Relaxed crystal structures

Sr3Mg4Ge4 (Immm), relaxed in r2SCAN:
{"group": "Immm", "cell": {"a": 4.672, "b": 7.419, "c": 15.388}, "sites": [["Sr", "2a", 0, 0, 0], ["Sr", "4j", 0.5, 0, 0.3834], ["Mg", "8l", 0, 0.299, 0.3284], ["Ge", "4h", 0, 0.1792, 0.5], ["Ge", "4i", 0, 0, 0.2174]]}

Sr2InGe3 (Pnma), relaxed in r2SCAN:
{"group": "Pnma", "cell": {"a": 7.278, "b": 4.538, "c": 19.726}, "sites": [["Sr", "4c", 0.166, 0.25, 0.0807], ["Sr", "4c", 0.2102, 0.25, 0.3027], ["In", "4c", 0.4593, 0.25, 0.9345], ["Ge", "4c", 0.1182, 0.25, 0.6947], ["Ge", "4c", 0.2386, 0.25, 0.4661], ["Ge", "4c", 0.4597, 0.25, 0.6929]]}

Sr2InGe3 (P3m1), relaxed in r2SCAN:
{"group": "P3m1", "cell": {"a": 4.341, "c": 10.007}, "sites": [["Sr", "1a", 0, 0, 0.24], ["Sr", "1a", 0, 0, 0.748], ["Ge", "1b", "1/3", "2/3", 0.039], ["Ge", "1c", "2/3", "1/3", 0.9451], ["In", "1b", "1/3", "2/3", 0.5209], ["Ge", "1c", "2/3", "1/3", 0.4427]]}

SrZn4Ge3 (P4/mmm), relaxed in r2SCAN:
{"group": "P4/mmm", "cell": {"a": 4.419, "c": 7.885}, "sites": [["Sr", "1a", 0, 0, 0], ["Zn", "4i", 0, 0.5, 0.3239], ["Ge", "1b", 0, 0, 0.5], ["Ge", "2h", 0.5, 0.5, 0.1594]]}

SrAl2Ge2 (P-3m1), relaxed in r2SCAN:
{"group": "P-3m1", "cell": {"a": 4.226, "c": 7.472}, "sites": [["Sr", "1a", 0, 0, 0], ["Al", "2d", "1/3", "2/3", 0.3762], ["Ge", "2d", "1/3", "2/3", 0.7265]]}
